Relaxed structures from a DFT study of an interstitial O2 molecule in amorphous Ga-Zn oxide (Ga:Zn = 1:5)

They can include metastable forms and reference structures, such as a clean host or a free molecule. Learned potentials proposed many of the starting structures, and made any amorphous part.

A periodic cell (Ga12O80Zn60, net moment 2 μB), relaxed in r2SCAN:
152
Lattice="12.4148 0 0 0 12.4148 0 0 0 12.4148" pbc="T T T"
Ga 0.404 11.451 0.247
Zn 11.028 8.28 0.278
Zn 9.073 6.014 0.781
O 3.128 7.8 0.805
Zn 10.693 1.416 0.941
O 1.639 4.779 0.998
O 2.635 8.89 0.99
O 9.257 7.921 1.058
Zn 5.411 0.255 1.28
O 10.933 5.074 1.344
O 4.625 5.215 1.27
Zn 7.58 9.436 1.257
O 3.55 0.566 1.427
O 0.047 7.854 1.417
O 5.982 8.221 1.407
O 9.756 12.18 1.581
Zn 6.773 3.323 1.697
O 7.592 5.157 1.701
Zn 0.432 6.088 1.801
O 6.356 11.035 1.84
O 6.816 1.429 1.978
Zn 6.021 6.387 2.044
O 0.682 11.216 2.083
Ga 3.048 4.989 2.197
Zn 0.425 9.322 2.545
Zn 7.878 12.138 2.522
Zn 2.766 11.717 2.605
O 11.381 2.119 2.68
Ga 11.192 3.983 2.863
Zn 5.337 9.705 2.862
O 2.426 6.497 3.035
Zn 9.401 8.238 2.967
Zn 0.25 0.605 3.092
O 8.538 10.11 3.112
Zn 10.299 11.085 3.255
O 3.626 3.684 3.387
O 3.568 10.194 3.38
O 10.972 9.263 3.544
O 0.214 4.865 3.578
Zn 8.258 4.883 3.566
O 1.993 0.675 3.817
O 6.739 3.646 3.813
O 5.307 6.061 3.943
Zn 6.689 1.667 4.015
O 8.497 6.801 3.975
O 9.818 3.869 4.072
Ga 3.121 2.038 4.207
O 8.364 0.699 4.254
Zn 10.139 1.536 4.273
O 1.002 8.674 4.344
Zn 0.901 6.656 4.399
O 11.362 12.257 4.372
Ga 5.119 4.206 4.472
O 6.214 8.996 4.526
O 4.857 1.612 4.645
Zn 3.595 6.801 4.551
Zn 6.704 7.139 4.826
Zn 2.592 9.648 4.895
Zn 7.913 9.901 4.948
Zn 0.927 4.141 5.248
Ga 11.738 8.858 5.166
O 11.545 7.05 5.451
O 2.223 2.817 5.635
Zn 9.562 6.959 5.594
O 2.16 5.781 5.73
Zn 0.148 11.71 5.848
O 3.595 8.217 5.895
Zn 10.383 3.9 5.995
Zn 5.115 9.379 6.074
O 10.086 2.028 6.248
O 4.805 4.215 6.258
O 8.976 8.692 6.255
Zn 8.467 0.677 6.35
O 1.771 10.589 6.425
O 7.975 11.128 6.444
Zn 5.041 1.083 6.485
O 5.064 11.335 6.517
O 11.582 10.026 6.565
O 6.879 6.553 6.661
O 12.152 4.207 6.769
O 9.707 5.495 6.841
O 6.843 1.475 7.033
Zn 2.991 4.33 6.955
O 0.3 0.669 7.149
Zn 11.841 6.123 7.184
Zn 2.57 7.116 7.174
Zn 1.803 1.805 7.274
Zn 9.735 10.322 7.266
Zn 3.235 11.378 7.335
Zn 5.439 5.561 7.517
O 3.458 0.879 7.58
Ga 11.089 1.267 7.649
Zn 8.107 5.269 7.631
Zn 7.686 8.095 7.614
Ga 6.548 11.149 7.616
Zn 0.751 9.499 7.713
O 6.133 9.257 7.814
O 9.847 12.347 7.814
O 0.814 7.498 7.876
O 3.757 6.045 8.261
O 1.967 3.472 8.41
Zn 6.731 2.621 8.541
Zn 0.059 3.935 8.829
O 6.789 4.635 8.762
O 11.634 5.759 9.153
O 3.698 10.905 9.222
O 11.434 2.193 9.255
O 8.321 7.291 9.319
O 9.611 9.935 9.264
O 6.966 11.686 9.303
Zn 4.976 9.376 9.373
Zn 8.868 11.863 9.406
Zn 4.032 0.415 9.473
O 5.059 2.122 9.536
Zn 3.323 2.962 9.688
O 0.672 9.358 9.659
Ga 0.339 7.289 9.755
Zn 9.996 6.419 9.981
O 7.957 2.258 10.117
Zn 3.562 6.595 10.075
Zn 7.159 5.996 10.224
Zn 11.259 9.737 10.219
Zn 8.233 9.049 10.328
Zn 9.877 1.86 10.397
O 2.449 1.35 10.533
Zn 2.42 9.909 10.471
O 3.761 8.456 10.606
O 1.66 6.455 10.727
Zn 0.56 1.708 10.8
O 11.193 7.77 10.803
O 6.354 9.195 10.778
O 9.849 0.029 10.924
Zn 6.246 1.686 11.035
O 0.351 3.735 11.049
O 3.442 4.36 11.066
O 5.503 6.261 11.13
Zn 6.513 11.089 11.201
O 8.852 5.445 11.295
Zn 8.202 3.639 11.493
Ga 1.732 4.835 11.586
O 5.363 0.108 11.664
O 1.972 11.144 11.834
Ga 5.001 4.693 11.98
Zn 5.268 8.1 11.979
O 8.283 10.3 12.04
Zn 3.075 0.349 12.051
O 6.306 3.401 12.145
O 9.886 2.768 12.198
Zn 11.274 4.073 12.158
O 11.34 10.321 12.191
Ga 9.749 11.339 12.339
O 12.299 0.791 12.387

A periodic cell (Ga12O80Zn60, net moment 2 μB), relaxed in HSE06:
152
Lattice="12.4148 0 0 0 12.4148 0 0 0 12.4148" pbc="T T T"
Zn 11.042 8.274 0.278
Ga 0.404 11.447 0.253
Zn 9.07 6.01 0.771
O 3.045 7.771 0.767
Zn 10.69 1.409 0.942
O 1.651 4.783 0.994
O 2.689 8.879 1.02
O 9.272 7.909 1.053
Zn 5.419 0.263 1.284
O 10.941 5.062 1.342
O 4.628 5.207 1.272
Zn 7.567 9.457 1.268
O 3.558 0.564 1.429
O 0.058 7.849 1.418
O 5.974 8.229 1.4
O 9.753 12.172 1.575
Zn 6.748 3.337 1.702
O 7.593 5.163 1.702
Zn 0.429 6.077 1.8
O 6.361 11.047 1.862
O 6.817 1.444 1.984
Zn 6.018 6.395 2.036
O 0.673 11.215 2.082
Ga 3.05 4.988 2.197
Zn 0.417 9.317 2.55
Zn 7.882 12.156 2.522
Zn 2.77 11.738 2.623
O 11.375 2.122 2.677
Ga 11.192 3.98 2.862
Zn 5.332 9.726 2.879
O 2.426 6.485 3.041
Zn 9.401 8.235 2.957
Zn 0.247 0.607 3.092
O 8.542 10.102 3.113
Zn 10.302 11.079 3.248
O 3.637 3.69 3.387
O 3.568 10.218 3.405
O 10.971 9.259 3.547
O 0.206 4.869 3.577
Zn 8.263 4.885 3.559
O 1.989 0.709 3.802
O 6.731 3.66 3.813
O 5.308 6.077 3.94
Zn 6.686 1.684 4.013
O 8.501 6.802 3.98
O 9.823 3.876 4.068
Ga 3.13 2.049 4.208
O 8.36 0.703 4.257
Zn 10.14 1.528 4.279
O 0.995 8.673 4.346
Zn 0.901 6.658 4.404
O 11.362 12.254 4.367
Ga 5.12 4.231 4.466
O 6.216 9 4.533
O 4.851 1.589 4.636
Zn 3.592 6.804 4.552
Zn 6.712 7.145 4.824
Zn 2.58 9.647 4.902
Zn 7.916 9.898 4.95
Zn 0.929 4.146 5.245
Ga 11.735 8.855 5.161
O 11.544 7.056 5.456
O 2.227 2.825 5.628
Zn 9.565 6.957 5.599
O 2.155 5.782 5.731
O 3.591 8.222 5.893
Zn 0.134 11.712 5.864
Zn 10.384 3.901 5.99
Zn 5.12 9.369 6.082
O 10.087 2.03 6.248
O 4.8 4.226 6.243
O 8.972 8.688 6.258
Zn 8.462 0.678 6.355
O 1.766 10.591 6.434
O 7.979 11.124 6.45
Zn 5.045 1.061 6.472
O 5.068 11.325 6.531
O 11.579 10.02 6.556
O 6.869 6.556 6.66
O 12.153 4.208 6.762
O 9.704 5.488 6.839
Zn 2.989 4.328 6.949
O 6.84 1.484 7.025
O 0.292 0.683 7.146
Zn 11.843 6.119 7.184
Zn 2.571 7.111 7.171
Zn 1.806 1.807 7.262
Zn 9.736 10.317 7.268
Zn 3.236 11.377 7.337
Zn 5.436 5.547 7.52
O 3.456 0.876 7.569
Ga 11.084 1.274 7.649
Zn 8.091 5.272 7.602
Zn 7.682 8.09 7.616
Ga 6.555 11.133 7.616
Zn 0.74 9.492 7.708
O 6.133 9.253 7.819
O 9.851 12.352 7.81
O 0.816 7.496 7.878
O 3.759 6.051 8.262
O 1.972 3.467 8.409
Zn 6.728 2.61 8.548
Zn 0.057 3.929 8.823
O 6.793 4.63 8.753
O 11.424 2.198 9.25
O 11.636 5.757 9.153
O 3.692 10.907 9.223
O 8.32 7.293 9.323
O 9.617 9.931 9.265
O 6.976 11.68 9.293
Zn 4.975 9.391 9.382
Zn 8.881 11.852 9.399
Zn 4.014 0.425 9.457
O 5.052 2.123 9.534
Zn 3.315 2.963 9.704
Ga 0.339 7.282 9.749
O 0.671 9.352 9.652
Zn 9.998 6.425 9.98
O 7.955 2.257 10.121
Zn 3.558 6.597 10.075
Zn 7.168 5.98 10.214
Zn 11.266 9.73 10.227
Zn 8.234 9.05 10.33
Zn 9.874 1.853 10.4
O 2.459 1.343 10.545
Zn 2.415 9.909 10.465
O 3.764 8.453 10.606
O 1.655 6.447 10.721
Zn 0.576 1.71 10.822
O 11.203 7.766 10.8
O 6.356 9.214 10.773
O 9.833 0.026 10.932
Zn 6.23 1.702 11.036
O 0.362 3.731 11.059
O 3.446 4.368 11.072
O 5.516 6.257 11.132
Zn 6.528 11.105 11.191
O 8.857 5.432 11.288
Zn 8.205 3.626 11.497
Ga 1.736 4.836 11.587
O 5.374 0.112 11.673
O 1.966 11.131 11.842
Ga 5.003 4.701 11.982
Zn 5.291 8.101 11.96
O 8.285 10.298 12.047
Zn 3.089 0.319 12.056
O 6.304 3.411 12.147
O 9.89 2.762 12.197
Zn 11.275 4.062 12.156
O 11.339 10.324 12.191
Ga 9.749 11.332 12.338
O 12.294 0.78 12.386

A periodic cell (Ga12O80Zn60, charge -1, net moment 1 μB), relaxed in r2SCAN:
152
Lattice="12.4148 0 0 0 12.4148 0 0 0 12.4148" pbc="T T T"
O 3.151 7.393 0.102
O 3.62 8.645 0.161
Ga 0.352 11.392 0.173
Zn 11.043 8.261 0.293
Zn 9.052 5.996 0.814
Zn 10.678 1.395 0.912
O 1.695 4.997 0.985
O 9.3 7.909 1.084
O 0.254 8.219 1.217
Zn 5.356 0.234 1.284
Zn 1.589 6.989 1.318
O 3.485 0.491 1.382
O 10.762 5.047 1.36
O 4.684 5.07 1.37
Zn 7.62 9.471 1.354
O 6.121 8.164 1.579
O 9.685 12.17 1.556
Zn 6.682 3.349 1.695
O 7.567 5.137 1.736
O 6.322 11.035 1.889
O 6.74 1.446 1.963
O 0.656 11.313 2.027
Zn 6.012 6.324 2.171
Ga 3.044 4.907 2.254
Zn 7.842 12.176 2.505
O 11.401 2.154 2.61
Zn 0.415 9.472 2.603
Zn 2.729 11.688 2.611
Ga 11.283 4.065 2.836
Zn 5.288 9.669 2.876
Zn 0.242 0.659 3.041
O 2.561 6.536 3.011
Zn 9.401 8.201 2.994
O 8.537 10.095 3.125
Zn 10.266 11.102 3.262
O 3.501 10.134 3.364
O 3.599 3.64 3.456
O 10.972 9.267 3.52
Zn 8.3 4.829 3.559
O 0.325 4.746 3.654
O 1.967 0.651 3.841
O 6.736 3.631 3.845
Zn 6.663 1.657 3.998
O 5.267 6.022 4.042
O 8.472 6.771 3.986
O 9.882 3.852 4.058
O 8.369 0.733 4.214
Zn 10.141 1.61 4.213
Ga 3.093 1.997 4.284
Zn 0.882 6.55 4.276
O 0.996 8.603 4.301
O 11.348 12.288 4.332
Ga 5.116 4.163 4.53
O 6.19 8.973 4.537
O 4.844 1.558 4.643
Zn 3.555 6.729 4.724
Zn 6.691 7.12 4.859
Zn 2.576 9.575 4.919
Zn 7.881 9.881 4.948
Ga 11.739 8.796 5.132
Zn 0.94 4.093 5.329
O 11.51 7 5.399
Zn 9.544 6.939 5.604
O 2.24 2.782 5.718
O 2.126 5.8 5.77
Zn 0.137 11.713 5.803
Zn 10.387 3.893 5.985
O 3.592 8.22 5.988
Zn 5.107 9.389 6.083
O 10.067 2.014 6.236
O 8.949 8.678 6.245
Zn 8.473 0.684 6.304
O 4.799 4.1 6.304
O 1.75 10.577 6.414
O 7.961 11.148 6.405
Zn 5.014 1.11 6.503
O 11.548 10.014 6.486
O 5.028 11.34 6.503
O 6.845 6.532 6.696
O 12.125 4.17 6.816
O 9.677 5.469 6.829
Zn 2.947 4.388 7.021
O 0.281 0.644 7.139
O 6.833 1.406 7.064
Zn 11.89 6.101 7.147
Zn 9.712 10.317 7.235
Zn 1.767 1.797 7.345
Zn 3.207 11.377 7.349
Zn 5.432 5.481 7.527
Zn 2.697 7.305 7.506
O 3.438 0.88 7.585
Ga 11.073 1.252 7.636
Zn 8.098 5.255 7.65
Zn 7.675 8.085 7.618
Ga 6.531 11.196 7.583
Zn 0.683 9.47 7.661
O 6.177 9.299 7.787
O 9.842 12.323 7.804
O 0.759 7.473 7.853
O 3.732 5.824 8.291
Zn 6.728 2.594 8.548
O 1.897 3.446 8.47
O 6.794 4.606 8.784
Zn 12.413 3.937 8.865
O 11.555 5.745 9.142
O 11.411 2.166 9.25
Zn 4.863 9.321 9.231
O 9.477 9.922 9.229
O 8.25 7.292 9.344
O 3.72 10.988 9.251
O 6.909 11.703 9.291
O 3.234 8.34 9.378
Zn 8.81 11.872 9.369
Zn 4.04 0.462 9.471
O 5.042 2.159 9.543
O 0.483 9.382 9.586
Zn 3.299 2.983 9.707
Ga 0.261 7.29 9.72
Zn 9.936 6.398 10.009
O 7.936 2.247 10.122
Zn 3.515 6.546 10.111
Zn 7.101 5.967 10.234
Zn 11.109 9.708 10.206
Zn 2.306 9.902 10.242
Zn 8.09 9.048 10.302
Zn 9.863 1.842 10.395
O 2.437 1.348 10.548
O 1.559 6.4 10.677
O 6.146 9.178 10.718
Zn 0.545 1.688 10.783
O 11.132 7.747 10.811
O 9.721 0.018 10.928
Zn 6.218 1.709 11.054
O 0.313 3.693 11.115
O 3.423 4.38 11.089
Zn 6.397 11.076 11.135
O 5.443 6.323 11.153
O 8.764 5.459 11.312
Zn 8.202 3.624 11.504
Ga 1.687 4.813 11.585
O 5.333 0.124 11.673
O 1.901 11.039 11.723
Zn 3.035 0.216 11.999
Ga 4.968 4.732 12.016
O 8.167 10.247 12.022
O 6.286 3.438 12.118
O 9.88 2.752 12.168
Zn 11.268 4.087 12.245
Zn 5.519 8.077 12.154
O 11.236 10.324 12.158
O 12.245 0.736 12.316
Ga 9.643 11.31 12.32

A periodic cell (Ga12O80Zn60, charge -1, net moment 1 μB), relaxed in HSE06:
152
Lattice="12.4148 0 0 0 12.4148 0 0 0 12.4148" pbc="T T T"
O 3.157 7.415 0.13
O 3.618 8.64 0.192
Ga 0.351 11.393 0.178
Zn 11.051 8.254 0.286
Zn 9.059 5.984 0.807
Zn 10.674 1.39 0.914
O 1.713 4.989 0.982
O 9.316 7.892 1.08
O 0.247 8.199 1.228
Zn 5.362 0.241 1.285
Zn 1.584 6.975 1.322
O 3.493 0.489 1.382
O 10.766 5.03 1.359
O 4.694 5.064 1.369
Zn 7.609 9.493 1.365
O 9.68 12.163 1.549
O 6.127 8.172 1.574
Zn 6.656 3.365 1.697
O 7.571 5.139 1.738
O 6.328 11.049 1.91
O 6.737 1.462 1.966
O 0.65 11.309 2.026
Zn 6.019 6.332 2.165
Ga 3.056 4.907 2.251
Zn 7.844 12.201 2.502
O 11.394 2.152 2.608
Zn 0.41 9.465 2.596
Zn 2.73 11.703 2.62
Ga 11.277 4.057 2.837
Zn 5.288 9.686 2.891
Zn 0.239 0.659 3.046
O 2.558 6.523 3.011
Zn 9.405 8.197 2.981
O 8.544 10.084 3.128
Zn 10.268 11.096 3.254
O 3.502 10.151 3.378
O 3.612 3.644 3.452
O 10.973 9.267 3.52
Zn 8.304 4.829 3.557
O 0.308 4.746 3.656
O 1.968 0.68 3.823
O 6.727 3.646 3.846
Zn 6.656 1.677 3.996
O 5.268 6.039 4.037
O 8.478 6.77 3.992
O 9.882 3.849 4.057
O 8.36 0.738 4.217
Zn 10.136 1.605 4.221
Ga 3.103 2.006 4.281
Zn 0.876 6.544 4.279
O 0.991 8.601 4.296
O 11.346 12.286 4.329
Ga 5.115 4.189 4.523
O 6.194 8.977 4.544
O 4.838 1.531 4.635
Zn 3.547 6.734 4.721
Zn 6.7 7.123 4.858
Zn 2.563 9.574 4.919
Zn 7.885 9.877 4.95
Ga 11.74 8.796 5.122
Zn 0.941 4.094 5.323
O 11.509 7.009 5.407
Zn 9.548 6.936 5.609
O 2.243 2.788 5.705
O 2.12 5.799 5.764
Zn 0.121 11.715 5.819
Zn 10.387 3.891 5.985
O 3.588 8.226 5.983
Zn 5.113 9.377 6.089
O 10.066 2.014 6.241
O 8.944 8.672 6.249
Zn 8.466 0.684 6.311
O 4.793 4.11 6.288
O 1.744 10.578 6.419
O 7.964 11.143 6.411
Zn 5.019 1.085 6.49
O 11.545 10.006 6.477
O 5.033 11.327 6.518
O 6.834 6.534 6.696
O 12.127 4.173 6.808
O 9.672 5.461 6.827
Zn 2.943 4.394 7.015
O 0.273 0.657 7.138
O 6.831 1.419 7.056
Zn 11.902 6.1 7.145
Zn 9.713 10.309 7.237
Zn 1.772 1.8 7.328
Zn 3.207 11.375 7.348
Zn 5.431 5.462 7.529
Zn 2.708 7.314 7.509
O 3.436 0.874 7.573
Ga 11.068 1.257 7.638
Zn 8.082 5.261 7.626
Zn 7.67 8.079 7.619
Ga 6.538 11.175 7.585
Zn 0.671 9.463 7.654
O 6.173 9.291 7.794
O 9.845 12.325 7.801
O 0.768 7.472 7.858
O 3.733 5.827 8.283
O 1.901 3.442 8.465
Zn 6.724 2.584 8.556
O 6.798 4.603 8.778
Zn 12.411 3.931 8.853
O 11.562 5.746 9.14
O 11.4 2.171 9.245
Zn 4.862 9.334 9.245
O 9.483 9.914 9.231
O 8.248 7.294 9.348
O 3.71 10.991 9.252
O 6.921 11.688 9.283
O 3.241 8.34 9.381
Zn 8.823 11.857 9.364
Zn 4.018 0.471 9.456
O 5.035 2.157 9.539
O 0.482 9.382 9.576
Zn 3.291 2.983 9.72
Ga 0.268 7.283 9.716
Zn 9.94 6.407 10.006
O 7.933 2.244 10.124
Zn 3.507 6.542 10.098
Zn 7.108 5.958 10.23
Zn 11.117 9.703 10.211
Zn 2.293 9.911 10.232
Zn 8.087 9.051 10.306
Zn 9.859 1.832 10.399
O 2.444 1.345 10.559
O 1.559 6.401 10.685
O 6.145 9.19 10.729
Zn 0.557 1.694 10.804
O 11.145 7.745 10.804
O 9.712 0.011 10.93
Zn 6.201 1.724 11.054
O 0.325 3.692 11.127
O 3.427 4.388 11.091
Zn 6.408 11.089 11.129
O 5.45 6.323 11.156
O 8.771 5.448 11.302
Zn 8.204 3.616 11.502
Ga 1.692 4.815 11.587
O 5.343 0.128 11.679
O 1.893 11.038 11.727
Zn 3.042 0.199 12.006
Ga 4.969 4.74 12.013
O 8.171 10.246 12.029
O 6.284 3.45 12.116
O 9.881 2.745 12.166
Zn 11.266 4.072 12.242
Zn 5.52 8.078 12.151
O 11.237 10.328 12.157
O 12.24 0.729 12.317
Ga 9.645 11.305 12.318

A periodic cell (Ga12O80Zn60, charge -2), relaxed in r2SCAN:
152
Lattice="12.4148 0 0 0 12.4148 0 0 0 12.4148" pbc="T T T"
Ga 0.329 11.431 0.246
Zn 11.313 8.105 0.307
Zn 8.572 6.374 0.616
O 6.855 7.652 0.773
Zn 10.61 1.42 0.905
O 1.748 5.248 0.911
O 3.866 8.154 1.011
O 9.595 7.931 1.055
O 0.59 8.353 1.061
Zn 5.35 0.232 1.233
Zn 2.089 7.272 1.227
O 4.619 5.067 1.322
Zn 7.519 9.399 1.272
O 3.503 0.607 1.382
O 10.746 5.076 1.419
O 9.677 12.161 1.575
Zn 6.651 3.311 1.704
O 7.566 5.048 1.664
O 6.3 10.977 1.829
O 6.724 1.398 1.972
Zn 5.97 6.394 1.979
O 0.583 11.345 2.104
Ga 2.984 4.889 2.224
O 4.643 8.102 2.278
Zn 7.825 12.137 2.504
O 11.263 2.126 2.634
Zn 0.43 9.441 2.591
Zn 2.619 11.864 2.594
Ga 11.219 4.051 2.834
Zn 9.443 8.185 2.927
Zn 5.183 9.928 2.993
Zn 0.113 0.691 3.093
O 2.478 6.468 3.071
O 8.513 10.06 3.097
Zn 10.256 11.07 3.244
Zn 8.299 4.846 3.448
O 3.589 3.671 3.451
O 11.005 9.258 3.512
O 3.441 10.46 3.532
O 0.326 4.591 3.652
O 1.859 0.823 3.785
O 6.686 3.625 3.839
O 5.377 6.086 3.927
Zn 6.584 1.66 4.012
O 8.52 6.785 3.953
Zn 3.87 7.368 4.013
O 9.819 3.844 4.079
O 8.273 0.693 4.233
Zn 10.014 1.617 4.219
Ga 3.081 2.048 4.288
Zn 0.898 6.424 4.261
O 1.009 8.58 4.301
O 11.247 12.278 4.381
Ga 5.099 4.311 4.47
O 6.162 9.016 4.531
O 4.771 1.436 4.632
Zn 6.767 7.155 4.798
Zn 2.459 9.721 4.937
Zn 7.892 9.875 4.933
Ga 11.758 8.753 5.129
Zn 0.74 3.87 5.345
O 11.506 6.959 5.388
Zn 9.555 6.922 5.617
O 3.57 8.225 5.731
O 2.226 2.771 5.753
Zn 0.005 11.708 5.85
Zn 10.231 3.877 6.018
O 1.654 5.677 5.973
Zn 5.078 9.362 6.103
O 4.697 4.207 6.228
Zn 8.398 0.645 6.327
O 9.941 1.985 6.259
O 8.914 8.661 6.252
O 7.921 11.105 6.436
Zn 4.969 1.047 6.497
O 11.525 9.96 6.5
O 1.676 10.629 6.464
O 6.787 6.579 6.646
O 4.995 11.309 6.55
O 9.575 5.457 6.837
O 11.975 3.987 6.857
O 6.772 1.431 7.045
Zn 2.865 4.359 6.962
Zn 12.159 6.006 7.035
Zn 2.543 7.128 6.964
O 0.216 0.676 7.133
Zn 9.695 10.27 7.264
Zn 1.737 1.769 7.374
Zn 3.166 11.368 7.373
Zn 5.345 5.565 7.454
O 3.407 0.859 7.624
Ga 11.006 1.278 7.64
Zn 7.978 5.23 7.59
Zn 7.632 8.076 7.626
Ga 6.502 11.136 7.621
Zn 0.662 9.532 7.736
O 0.843 7.567 7.847
O 6.076 9.246 7.824
O 9.84 12.28 7.814
O 3.651 6.051 8.153
Zn 6.662 2.608 8.536
O 1.866 3.458 8.465
O 6.652 4.618 8.708
Zn 12.356 3.918 8.874
O 11.607 5.779 9.036
O 3.617 10.903 9.25
O 11.357 2.155 9.277
O 8.242 7.281 9.319
O 9.537 9.883 9.275
O 6.931 11.69 9.293
Zn 4.875 9.366 9.365
Zn 8.846 11.817 9.399
Zn 4.015 0.381 9.511
O 4.997 2.096 9.542
Zn 3.246 2.906 9.687
Ga 0.305 7.275 9.677
O 0.581 9.383 9.664
Zn 9.953 6.388 9.933
Zn 3.501 6.594 9.971
O 7.892 2.326 10.109
Zn 7.048 5.959 10.186
Zn 11.169 9.666 10.268
Zn 9.781 1.872 10.401
Zn 8.14 8.998 10.368
O 2.334 1.293 10.502
O 3.634 8.429 10.521
Zn 2.329 9.873 10.519
O 1.625 6.42 10.639
O 6.24 9.196 10.748
Zn 0.453 1.721 10.796
O 11.198 7.692 10.792
O 9.676 0.052 10.97
Zn 6.223 1.689 11.028
O 5.319 6.161 11.004
O 0.232 3.744 11.135
O 3.325 4.184 11.144
O 8.718 5.481 11.235
Zn 6.468 11.069 11.179
O 5.336 0.1 11.638
Zn 8.155 3.666 11.595
Ga 1.65 4.834 11.564
O 1.931 11.095 11.908
Zn 2.956 0.347 12.039
Ga 4.89 4.641 11.977
Zn 5.242 8.01 11.965
O 8.206 10.271 12.035
O 6.232 3.376 12.131
O 9.837 2.779 12.166
O 11.278 10.342 12.163
Zn 11.186 4.173 12.294
Ga 9.68 11.298 12.341
O 12.222 0.774 12.361

A periodic cell (Ga12O80Zn60, charge -2), relaxed in HSE06:
152
Lattice="12.4148 0 0 0 12.4148 0 0 0 12.4148" pbc="T T T"
Ga 0.325 11.434 0.247
Zn 11.313 8.066 0.308
Zn 8.53 6.396 0.594
O 6.844 7.666 0.781
Zn 10.607 1.417 0.909
O 1.77 5.244 0.908
O 3.87 8.149 1.032
O 9.596 7.915 1.055
O 0.58 8.336 1.071
Zn 5.357 0.237 1.236
Zn 2.086 7.268 1.236
O 4.626 5.06 1.321
Zn 7.512 9.418 1.272
O 3.51 0.601 1.384
O 10.793 5.064 1.424
O 9.672 12.157 1.57
Zn 6.625 3.329 1.709
O 7.569 5.054 1.662
O 6.301 10.984 1.847
O 6.722 1.412 1.976
Zn 5.968 6.397 1.979
O 0.584 11.344 2.098
Ga 2.995 4.89 2.223
O 4.63 8.113 2.268
Zn 7.824 12.155 2.5
O 11.264 2.121 2.634
Zn 0.42 9.441 2.584
Zn 2.621 11.876 2.605
Ga 11.231 4.039 2.838
Zn 9.447 8.185 2.922
Zn 5.172 9.938 3.005
Zn 0.115 0.686 3.097
O 2.482 6.459 3.072
O 8.517 10.052 3.101
Zn 10.254 11.067 3.241
O 3.6 3.674 3.446
Zn 8.313 4.849 3.438
O 11.005 9.259 3.514
O 3.437 10.473 3.551
O 0.327 4.584 3.661
O 1.862 0.851 3.769
O 6.684 3.64 3.838
O 5.379 6.093 3.924
Zn 6.585 1.678 4.008
O 8.524 6.785 3.959
Zn 3.871 7.368 4.007
O 9.827 3.839 4.073
O 8.269 0.695 4.234
Zn 10.015 1.611 4.223
Ga 3.09 2.057 4.286
Zn 0.898 6.415 4.259
O 1.005 8.581 4.294
O 11.251 12.272 4.379
Ga 5.1 4.323 4.465
O 6.161 9.017 4.536
O 4.772 1.437 4.629
Zn 6.772 7.157 4.794
Zn 2.449 9.716 4.942
Zn 7.891 9.871 4.935
Ga 11.761 8.752 5.121
Zn 0.749 3.872 5.351
O 11.507 6.967 5.391
Zn 9.559 6.918 5.622
O 2.234 2.773 5.748
O 3.566 8.229 5.728
Zn 12.407 11.707 5.868
Zn 10.236 3.872 6.012
O 1.655 5.678 5.974
Zn 5.082 9.351 6.108
O 4.691 4.219 6.215
Zn 8.396 0.645 6.331
O 9.945 1.983 6.263
O 8.911 8.656 6.253
O 7.925 11.1 6.441
Zn 4.976 1.028 6.487
O 11.525 9.951 6.493
O 1.674 10.625 6.473
O 6.774 6.585 6.643
O 5.001 11.299 6.561
O 9.565 5.445 6.828
O 11.976 3.993 6.853
O 6.772 1.436 7.042
Zn 2.864 4.359 6.96
Zn 12.164 6.008 7.033
Zn 2.544 7.124 6.962
O 0.211 0.684 7.135
Zn 9.698 10.262 7.266
Zn 1.743 1.769 7.364
Zn 3.169 11.365 7.375
Zn 5.338 5.555 7.454
O 3.408 0.853 7.615
Ga 11.004 1.28 7.644
Zn 7.957 5.234 7.555
Zn 7.627 8.074 7.622
Ga 6.509 11.122 7.62
Zn 0.654 9.523 7.732
O 6.073 9.243 7.83
O 9.845 12.28 7.812
O 0.845 7.563 7.851
O 3.652 6.059 8.153
Zn 6.66 2.598 8.544
O 1.871 3.452 8.463
O 6.653 4.616 8.695
Zn 12.355 3.913 8.866
O 11.606 5.778 9.036
O 11.35 2.157 9.275
O 8.236 7.288 9.317
O 9.544 9.877 9.277
O 3.612 10.904 9.251
O 6.941 11.677 9.284
Zn 4.876 9.381 9.379
Zn 8.859 11.804 9.395
Zn 3.997 0.39 9.498
O 4.991 2.097 9.541
Zn 3.239 2.905 9.705
Ga 0.303 7.266 9.673
O 0.578 9.374 9.658
Zn 9.948 6.396 9.927
Zn 3.497 6.593 9.973
O 7.89 2.331 10.114
Zn 7.045 5.952 10.166
Zn 11.175 9.658 10.281
Zn 9.778 1.869 10.408
Zn 8.131 9.005 10.366
O 2.344 1.29 10.517
O 3.633 8.426 10.519
Zn 2.323 9.868 10.514
O 1.619 6.415 10.638
Zn 0.464 1.724 10.809
O 11.203 7.684 10.789
O 6.236 9.212 10.759
O 9.662 0.052 10.972
Zn 6.208 1.707 11.031
O 5.323 6.164 11.006
O 0.249 3.74 11.143
O 3.331 4.201 11.141
O 8.706 5.484 11.225
Zn 6.481 11.085 11.173
O 5.345 0.106 11.646
Zn 8.158 3.666 11.595
Ga 1.655 4.837 11.566
O 1.92 11.09 11.904
Zn 2.968 0.319 12.045
Ga 4.893 4.65 11.975
Zn 5.232 8.016 11.961
O 8.21 10.276 12.037
O 6.231 3.389 12.132
O 9.838 2.778 12.168
O 11.277 10.351 12.162
Zn 11.194 4.154 12.299
Ga 9.682 11.298 12.337
O 12.215 0.769 12.358
